Relaxed structures from a DFT study of In on Al's site at the threading edge (a-type) dislocation in AlN (P63mc)

They can include metastable forms and reference structures, such as a clean host or a free molecule. Learned potentials proposed many of the starting structures, and made any amorphous part.

The defect in the dipole's cell (Al339InN340, charge -2), relaxed in r2SCAN:
680
Lattice="26.4386 0 -0.0002 1.6211 26.9622 -0.0001 0 0 9.9566" pbc="T T T"
Al 20.929 19.167 -0.001
N 8.994 9.065 1.827
N 22.232 16.181 1.829
N 23.61 18.959 1.838
N 18.893 0.2 1.9
N 22.173 0.156 1.897
N 25.471 0.253 1.897
N 2.356 0.425 1.897
N 15.554 0.397 1.898
N 5.672 0.601 1.899
N 12.239 0.59 1.9
N 8.956 0.68 1.901
N 20.553 2.824 1.897
N 23.789 2.83 1.897
N 0.621 2.931 1.898
N 17.302 2.914 1.9
N 3.935 3.102 1.9
N 13.993 3.101 1.902
N 7.292 3.312 1.903
N 10.64 3.317 1.905
N 18.997 5.525 1.897
N 22.176 5.479 1.895
N 25.363 5.516 1.896
N 2.149 5.638 1.901
N 15.789 5.653 1.903
N 5.442 5.855 1.909
N 12.501 5.88 1.912
N 8.976 6.256 1.938
N 20.658 8.19 1.888
N 23.723 8.176 1.888
N 17.618 8.297 1.889
N 26.779 8.261 1.888
N 3.343 8.447 1.885
N 14.635 8.488 1.887
N 6.224 8.737 1.863
N 11.768 8.77 1.863
N 22.201 10.876 1.878
N 25.19 10.917 1.878
N 19.222 10.966 1.88
N 1.701 11.099 1.882
N 16.289 11.166 1.884
N 4.604 11.355 1.878
N 13.386 11.396 1.877
N 7.496 11.615 1.864
N 10.489 11.628 1.864
N 20.734 13.612 1.868
N 23.693 13.563 1.864
N 26.615 13.747 1.875
N 17.833 13.852 1.881
N 3.077 14.005 1.88
N 14.915 14.06 1.879
N 6.001 14.226 1.876
N 8.993 14.309 1.875
N 11.987 14.25 1.875
N 25.115 16.365 1.858
N 19.374 16.533 1.881
N 1.555 16.662 1.876
N 16.445 16.733 1.874
N 4.491 16.868 1.879
N 13.496 16.904 1.878
N 7.482 16.978 1.88
N 10.498 16.989 1.88
N 21.047 19.159 1.899
N 26.391 19.306 1.859
N 18.072 19.396 1.86
N 2.897 19.503 1.877
N 5.919 19.627 1.882
N 15.077 19.555 1.876
N 8.978 19.679 1.884
N 12.039 19.654 1.883
N 24.088 21.78 1.904
N 27.412 22.043 1.894
N 16.846 22.148 1.881
N 4.19 22.212 1.89
N 7.37 22.315 1.89
N 10.529 22.34 1.89
N 13.679 22.286 1.889
N 22.14 24.425 1.896
N 25.512 24.52 1.895
N 2.414 24.721 1.893
N 18.731 24.663 1.882
N 5.7 24.885 1.894
N 15.421 24.851 1.894
N 8.945 24.979 1.895
N 12.172 24.97 1.895
N 20.082 21.941 2.29
Al 22.604 20.477 2.43
Al 25.849 21.041 2.448
Al 18.914 2.002 2.476
Al 22.167 1.957 2.475
Al 25.438 2.046 2.476
Al 2.308 2.212 2.478
Al 15.614 2.183 2.478
Al 5.643 2.398 2.479
Al 12.287 2.388 2.479
Al 8.967 2.489 2.479
Al 20.575 4.618 2.48
Al 23.774 4.624 2.48
Al 0.559 4.72 2.482
Al 17.368 4.708 2.482
Al 3.832 4.885 2.485
Al 14.107 4.886 2.486
Al 7.189 5.097 2.506
Al 10.75 5.105 2.504
Al 19.104 7.321 2.485
Al 22.185 7.273 2.484
Al 25.276 7.309 2.485
Al 1.909 7.426 2.488
Al 16.055 7.446 2.488
Al 4.913 7.618 2.49
Al 13.071 7.643 2.491
Al 7.747 7.923 2.495
Al 10.258 7.948 2.501
Al 20.686 9.983 2.483
Al 23.706 9.967 2.482
Al 17.697 10.097 2.484
Al 26.715 10.054 2.484
Al 3.234 10.244 2.484
Al 14.76 10.292 2.483
Al 6.136 10.513 2.481
Al 11.862 10.544 2.481
Al 8.997 10.763 2.479
Al 22.201 12.659 2.477
Al 25.195 12.7 2.479
Al 19.225 12.758 2.48
Al 1.695 12.894 2.481
Al 16.313 12.975 2.48
Al 4.602 13.146 2.481
Al 13.399 13.187 2.48
Al 7.516 13.367 2.484
Al 10.479 13.38 2.483
Al 23.708 15.327 2.469
Al 20.721 15.389 2.473
Al 26.625 15.535 2.475
Al 17.852 15.668 2.476
Al 3.078 15.802 2.479
Al 14.93 15.861 2.476
Al 6.012 16.003 2.483
Al 11.982 16.028 2.481
Al 8.995 16.081 2.483
Al 22.244 17.901 2.45
Al 25.079 18.145 2.451
Al 19.496 18.375 2.467
Al 1.475 18.462 2.472
Al 16.542 18.541 2.462
Al 4.436 18.655 2.478
Al 13.542 18.694 2.475
Al 7.461 18.76 2.48
Al 10.507 18.772 2.479
Al 18.406 21.17 2.477
Al 2.63 21.275 2.468
Al 15.239 21.344 2.46
Al 5.807 21.409 2.474
Al 12.098 21.441 2.474
Al 8.959 21.464 2.476
Al 23.845 23.582 2.452
Al 20.36 23.714 2.497
Al 27.229 23.818 2.465
Al 17.042 23.922 2.454
Al 4.092 23.994 2.471
Al 7.342 24.102 2.474
Al 10.559 24.129 2.474
Al 13.777 24.07 2.471
Al 22.146 26.248 2.466
Al 25.455 26.32 2.469
Al 18.803 26.438 2.463
Al 2.348 26.504 2.473
Al 15.486 26.637 2.473
Al 5.666 26.675 2.474
Al 8.949 26.775 2.475
Al 12.205 26.764 2.475
N 7.714 7.84 4.348
N 8.998 10.732 4.336
N 23.721 15.295 4.345
N 22.226 17.848 4.311
N 25.095 18.107 4.32
N 18.912 2.037 4.388
N 22.172 1.989 4.387
N 25.444 2.075 4.386
N 2.312 2.244 4.388
N 15.606 2.226 4.389
N 5.648 2.428 4.393
N 12.278 2.422 4.394
N 8.966 2.515 4.394
N 20.578 4.636 4.385
N 23.776 4.642 4.384
N 0.558 4.739 4.385
N 17.37 4.728 4.387
N 3.83 4.908 4.39
N 14.107 4.912 4.392
N 7.206 5.132 4.398
N 10.731 5.14 4.4
N 19.109 7.318 4.377
N 22.187 7.274 4.377
N 25.274 7.31 4.376
N 1.898 7.42 4.375
N 16.068 7.436 4.376
N 4.883 7.595 4.369
N 13.102 7.617 4.37
N 10.286 7.853 4.351
N 20.684 9.969 4.371
N 23.709 9.955 4.371
N 26.723 10.039 4.371
N 17.69 10.077 4.372
N 3.242 10.223 4.372
N 14.754 10.268 4.373
N 6.141 10.485 4.362
N 11.857 10.513 4.361
N 22.2 12.637 4.362
N 19.209 12.73 4.365
N 25.21 12.677 4.363
N 1.715 12.87 4.369
N 16.298 12.948 4.371
N 4.62 13.122 4.368
N 13.383 13.161 4.368
N 7.525 13.345 4.359
N 10.471 13.357 4.359
N 20.704 15.349 4.351
N 26.645 15.508 4.359
N 17.838 15.639 4.366
N 3.095 15.778 4.368
N 14.911 15.833 4.367
N 6.023 15.985 4.367
N 11.969 16.009 4.367
N 8.994 16.066 4.366
N 19.478 18.34 4.362
N 1.481 18.439 4.363
N 16.518 18.509 4.358
N 4.44 18.643 4.371
N 13.528 18.679 4.37
N 7.46 18.754 4.373
N 10.5 18.765 4.372
N 22.675 20.534 4.362
N 25.857 21.047 4.372
N 18.285 21.148 4.376
N 2.63 21.281 4.38
N 15.205 21.343 4.366
N 5.805 21.416 4.38
N 12.086 21.444 4.377
N 8.955 21.47 4.379
N 23.849 23.622 4.379
N 27.231 23.847 4.381
N 20.358 23.87 4.411
N 4.095 24.018 4.382
N 17.024 23.966 4.377
N 7.343 24.121 4.383
N 10.555 24.146 4.383
N 13.767 24.092 4.382
N 22.151 26.3 4.389
N 25.461 26.355 4.385
N 2.354 26.538 4.385
N 18.788 26.51 4.381
N 5.671 26.704 4.387
N 15.474 26.678 4.387
N 8.95 26.799 4.388
N 12.199 26.79 4.388
Al 5.43 5.862 4.946
Al 12.52 5.885 4.945
Al 8.988 6.31 4.867
Al 8.996 9.007 4.949
Al 23.566 18.923 4.911
Al 24.052 21.776 4.915
Al 19.853 22.103 4.857
Al 18.885 0.218 4.959
Al 22.167 0.174 4.96
Al 25.466 0.273 4.961
Al 2.353 0.45 4.964
Al 15.555 0.425 4.965
Al 5.673 0.621 4.964
Al 12.244 0.607 4.964
Al 8.96 0.695 4.963
Al 20.551 2.836 4.964
Al 23.787 2.846 4.964
Al 17.302 2.93 4.964
Al 0.618 2.951 4.964
Al 3.933 3.125 4.963
Al 13.996 3.122 4.964
Al 7.294 3.336 4.957
Al 10.643 3.337 4.958
Al 19.002 5.532 4.965
Al 22.175 5.487 4.966
Al 25.358 5.526 4.965
Al 2.138 5.649 4.962
Al 15.802 5.66 4.962
Al 20.659 8.189 4.97
Al 23.721 8.176 4.97
Al 17.623 8.291 4.97
Al 26.775 8.258 4.971
Al 3.337 8.435 4.971
Al 14.645 8.473 4.971
Al 6.227 8.704 4.962
Al 11.766 8.734 4.963
Al 22.199 10.871 4.971
Al 25.195 10.911 4.972
Al 19.215 10.958 4.971
Al 1.709 11.085 4.971
Al 16.283 11.153 4.969
Al 4.615 11.335 4.969
Al 13.378 11.376 4.969
Al 7.509 11.588 4.968
Al 10.482 11.602 4.968
Al 20.724 13.604 4.969
Al 23.696 13.556 4.97
Al 26.624 13.736 4.967
Al 17.825 13.845 4.965
Al 3.09 13.988 4.968
Al 14.906 14.045 4.968
Al 6.014 14.209 4.97
Al 11.979 14.234 4.97
Al 8.996 14.296 4.969
Al 22.224 16.176 4.969
Al 25.111 16.359 4.959
Al 19.378 16.531 4.958
Al 1.556 16.646 4.965
Al 16.445 16.724 4.965
Al 4.495 16.854 4.97
Al 13.495 16.892 4.969
Al 7.486 16.969 4.971
Al 10.499 16.981 4.97
Al 21.071 19.124 4.992
Al 26.349 19.284 4.964
Al 18.077 19.379 4.971
Al 2.876 19.493 4.97
Al 15.09 19.548 4.964
Al 5.911 19.624 4.971
Al 8.978 19.677 4.97
Al 12.046 19.651 4.969
Al 27.383 22.049 4.952
Al 4.178 22.222 4.965
Al 16.822 22.162 4.967
Al 7.368 22.323 4.967
Al 10.534 22.346 4.967
Al 13.689 22.287 4.964
Al 22.126 24.458 4.969
Al 25.491 24.535 4.955
Al 2.402 24.74 4.961
Al 18.715 24.722 4.992
Al 5.697 24.903 4.965
Al 15.43 24.868 4.963
Al 8.949 24.993 4.965
Al 12.18 24.981 4.965
N 19.898 22.028 6.683
N 6.224 8.737 6.841
N 11.768 8.771 6.841
N 8.994 9.065 6.806
N 7.496 11.615 6.842
N 10.489 11.628 6.842
N 20.735 13.616 6.846
N 23.692 13.569 6.845
N 22.229 16.199 6.826
N 25.119 16.363 6.834
N 19.375 16.538 6.844
N 23.626 18.921 6.759
N 21.031 19.204 6.847
N 26.391 19.306 6.847
N 18.056 19.381 6.834
N 24.139 21.795 6.819
N 16.796 22.167 6.843
N 18.89 0.198 6.878
N 22.171 0.153 6.876
N 25.472 0.253 6.874
N 2.357 0.426 6.874
N 15.55 0.406 6.878
N 5.672 0.601 6.877
N 12.237 0.594 6.878
N 8.955 0.681 6.879
N 20.553 2.824 6.875
N 23.788 2.83 6.875
N 0.621 2.931 6.876
N 17.302 2.915 6.879
N 3.935 3.102 6.878
N 13.991 3.104 6.881
N 7.292 3.312 6.882
N 10.639 3.319 6.883
N 18.997 5.526 6.876
N 22.176 5.479 6.873
N 25.363 5.516 6.875
N 2.149 5.638 6.88
N 15.789 5.654 6.882
N 5.442 5.855 6.888
N 12.5 5.881 6.891
N 8.976 6.256 6.916
N 20.659 8.191 6.866
N 23.722 8.177 6.866
N 17.618 8.298 6.867
N 26.779 8.262 6.866
N 3.343 8.447 6.864
N 14.636 8.488 6.865
N 22.201 10.878 6.857
N 25.19 10.919 6.857
N 19.222 10.968 6.859
N 1.701 11.098 6.86
N 16.289 11.167 6.861
N 4.604 11.355 6.856
N 13.386 11.396 6.855
N 26.615 13.745 6.852
N 17.833 13.855 6.856
N 3.077 14.005 6.858
N 14.915 14.059 6.857
N 6.001 14.226 6.854
N 11.986 14.25 6.854
N 8.992 14.309 6.853
N 1.556 16.661 6.854
N 16.442 16.734 6.852
N 4.491 16.868 6.857
N 13.495 16.903 6.856
N 7.482 16.978 6.858
N 10.498 16.989 6.858
N 2.898 19.503 6.855
N 5.919 19.627 6.861
N 15.072 19.556 6.854
N 8.977 19.679 6.862
N 12.037 19.654 6.86
N 27.422 22.046 6.854
N 4.192 22.213 6.864
N 7.37 22.315 6.867
N 10.527 22.341 6.867
N 13.671 22.285 6.862
N 22.153 24.411 6.881
N 25.517 24.522 6.871
N 2.416 24.722 6.869
N 18.693 24.692 6.887
N 5.7 24.886 6.871
N 15.409 24.86 6.87
N 8.945 24.98 6.873
N 12.169 24.971 6.872
Al 22.224 17.939 7.432
Al 25.082 18.136 7.446
Al 22.853 20.479 7.437
Al 25.885 21.054 7.435
Al 18.373 21.183 7.395
Al 2.636 21.278 7.442
Al 23.867 23.578 7.435
Al 20.338 23.659 7.407
Al 27.235 23.819 7.441
Al 17.017 23.927 7.447
Al 4.094 23.995 7.448
Al 13.771 24.07 7.448
Al 25.456 26.321 7.446
Al 2.349 26.505 7.45
Al 18.915 2 7.455
Al 22.166 1.955 7.454
Al 25.439 2.046 7.454
Al 2.308 2.212 7.456
Al 15.612 2.188 7.459
Al 5.643 2.399 7.457
Al 12.286 2.39 7.458
Al 8.967 2.49 7.457
Al 20.575 4.618 7.459
Al 23.773 4.623 7.459
Al 0.559 4.72 7.46
Al 17.369 4.708 7.46
Al 3.832 4.885 7.463
Al 14.106 4.888 7.465
Al 7.189 5.097 7.484
Al 10.75 5.106 7.483
Al 19.104 7.321 7.463
Al 22.185 7.273 7.462
Al 25.276 7.309 7.463
Al 1.909 7.427 7.467
Al 16.055 7.447 7.466
Al 4.913 7.618 7.469
Al 13.071 7.643 7.469
Al 7.747 7.924 7.473
Al 10.258 7.949 7.479
Al 20.687 9.984 7.461
Al 23.705 9.968 7.461
Al 17.698 10.098 7.462
Al 26.714 10.055 7.463
Al 3.234 10.244 7.463
Al 14.76 10.292 7.461
Al 6.136 10.513 7.459
Al 11.862 10.545 7.459
Al 8.997 10.763 7.458
Al 22.2 12.661 7.456
Al 25.193 12.703 7.458
Al 19.225 12.761 7.458
Al 1.695 12.893 7.459
Al 16.314 12.976 7.457
Al 4.602 13.145 7.459
Al 13.399 13.187 7.459
Al 7.516 13.367 7.462
Al 10.479 13.38 7.462
Al 23.707 15.336 7.452
Al 20.716 15.396 7.453
Al 26.627 15.533 7.453
Al 17.853 15.671 7.451
Al 3.079 15.802 7.458
Al 14.928 15.86 7.456
Al 6.012 16.002 7.461
Al 11.981 16.027 7.46
Al 8.995 16.08 7.461
Al 19.484 18.379 7.451
Al 1.479 18.461 7.453
Al 16.531 18.539 7.455
Al 4.437 18.655 7.457
Al 13.538 18.694 7.454
Al 7.461 18.76 7.458
Al 10.506 18.772 7.458
Al 15.224 21.345 7.454
Al 5.808 21.41 7.45
Al 12.093 21.442 7.452
Al 8.958 21.464 7.453
Al 7.342 24.102 7.451
Al 10.558 24.129 7.452
Al 22.141 26.238 7.451
Al 18.797 26.45 7.466
Al 15.483 26.642 7.453
Al 5.666 26.675 7.452
Al 8.949 26.775 7.453
Al 12.204 26.765 7.453
N 4.883 7.595 9.347
N 13.102 7.615 9.348
N 7.714 7.84 9.327
N 10.286 7.853 9.329
N 20.684 9.969 9.349
N 23.709 9.956 9.349
N 26.721 10.041 9.35
N 3.242 10.223 9.35
N 6.141 10.485 9.34
N 11.856 10.512 9.34
N 8.998 10.732 9.315
N 22.199 12.639 9.34
N 19.209 12.727 9.343
N 25.205 12.684 9.342
N 1.714 12.869 9.347
N 16.292 12.938 9.348
N 4.619 13.121 9.347
N 13.38 13.158 9.346
N 7.524 13.345 9.337
N 10.47 13.357 9.337
N 23.708 15.314 9.324
N 20.698 15.35 9.329
N 26.644 15.506 9.337
N 17.818 15.61 9.342
N 3.095 15.777 9.347
N 14.902 15.825 9.346
N 6.022 15.985 9.346
N 11.966 16.008 9.345
N 8.992 16.066 9.345
N 22.181 17.918 9.295
N 25.09 18.102 9.316
N 19.396 18.253 9.331
N 1.488 18.437 9.341
N 16.481 18.491 9.344
N 4.443 18.642 9.349
N 13.514 18.678 9.348
N 23.065 20.558 9.251
N 18.154 21.113 9.262
N 20.398 23.823 9.322
N 18.912 2.032 9.367
N 22.173 1.989 9.365
N 25.446 2.079 9.364
N 2.313 2.246 9.366
N 15.609 2.217 9.37
N 5.648 2.429 9.371
N 12.279 2.421 9.373
N 8.966 2.516 9.373
N 20.577 4.635 9.363
N 23.776 4.642 9.362
N 0.559 4.741 9.363
N 17.37 4.725 9.366
N 3.83 4.909 9.368
N 14.109 4.909 9.371
N 7.207 5.133 9.376
N 10.732 5.139 9.379
N 19.109 7.317 9.355
N 22.187 7.274 9.355
N 25.274 7.31 9.355
N 1.898 7.421 9.353
N 16.068 7.434 9.354
N 17.69 10.075 9.35
N 14.752 10.264 9.351
N 7.46 18.753 9.351
N 10.496 18.764 9.351
N 25.963 21.077 9.358
N 2.659 21.285 9.357
N 15.168 21.348 9.358
N 5.812 21.417 9.357
N 12.074 21.446 9.356
N 8.953 21.47 9.357
N 23.894 23.63 9.365
N 27.252 23.858 9.36
N 4.101 24.021 9.361
N 17.011 23.961 9.362
N 7.344 24.122 9.361
N 10.553 24.147 9.361
N 13.761 24.095 9.361
N 22.157 26.299 9.368
N 25.47 26.365 9.363
N 2.359 26.545 9.362
N 18.796 26.485 9.374
N 5.673 26.707 9.365
N 15.474 26.676 9.367
N 8.95 26.801 9.366
N 12.198 26.792 9.366
Al 8.988 6.31 9.845
Al 18.887 0.209 9.938
Al 22.17 0.173 9.937
Al 25.47 0.278 9.939
Al 15.562 0.408 9.943
Al 2.356 0.453 9.942
Al 5.674 0.623 9.942
Al 12.245 0.606 9.942
Al 8.96 0.696 9.942
Al 20.551 2.834 9.942
Al 23.787 2.847 9.942
Al 17.303 2.926 9.942
Al 0.619 2.953 9.942
Al 3.934 3.126 9.941
Al 13.999 3.117 9.942
Al 7.295 3.336 9.936
Al 10.643 3.337 9.936
Al 19.002 5.531 9.944
Al 22.175 5.487 9.944
Al 25.358 5.527 9.943
Al 2.138 5.65 9.94
Al 15.802 5.658 9.94
Al 5.431 5.863 9.924
Al 12.52 5.883 9.924
Al 20.659 8.188 9.948
Al 23.72 8.177 9.948
Al 17.623 8.29 9.949
Al 26.775 8.259 9.949
Al 3.337 8.435 9.949
Al 14.644 8.47 9.949
Al 6.227 8.704 9.941
Al 11.765 8.732 9.941
Al 8.996 9.006 9.927
Al 22.199 10.873 9.949
Al 25.193 10.915 9.949
Al 19.215 10.956 9.949
Al 1.708 11.085 9.949
Al 16.281 11.147 9.948
Al 4.615 11.335 9.948
Al 13.377 11.373 9.947
Al 7.509 11.588 9.946
Al 10.481 11.601 9.947
Al 20.724 13.606 9.947
Al 23.69 13.569 9.946
Al 26.623 13.735 9.947
Al 17.818 13.83 9.944
Al 3.09 13.988 9.947
Al 14.904 14.04 9.946
Al 6.014 14.209 9.949
Al 11.978 14.233 9.948
Al 8.995 14.295 9.948
Al 22.207 16.218 9.928
Al 25.111 16.359 9.94
Al 19.35 16.501 9.942
Al 1.555 16.646 9.942
Al 16.437 16.714 9.941
Al 4.495 16.854 9.949
Al 13.492 16.892 9.946
Al 7.485 16.969 9.949
Al 10.497 16.981 9.949
Al 23.561 18.947 9.926
Al 26.356 19.293 9.932
Al 18.049 19.383 9.917
Al 2.881 19.494 9.947
Al 5.913 19.624 9.949
Al 15.075 19.551 9.94
Al 8.977 19.678 9.949
Al 12.04 19.652 9.947
Al 24.19 21.793 9.935
Al 16.822 22.148 9.93
Al 27.437 22.064 9.945
Al 4.192 22.226 9.945
Al 7.37 22.325 9.946
Al 10.529 22.348 9.946
Al 13.672 22.293 9.946
Al 22.128 24.443 9.921
Al 25.509 24.549 9.934
Al 18.757 24.644 9.925
Al 2.411 24.749 9.941
Al 5.7 24.906 9.943
Al 15.432 24.864 9.941
Al 8.949 24.994 9.944
Al 12.178 24.983 9.943
In 20.288 21.668 9.955
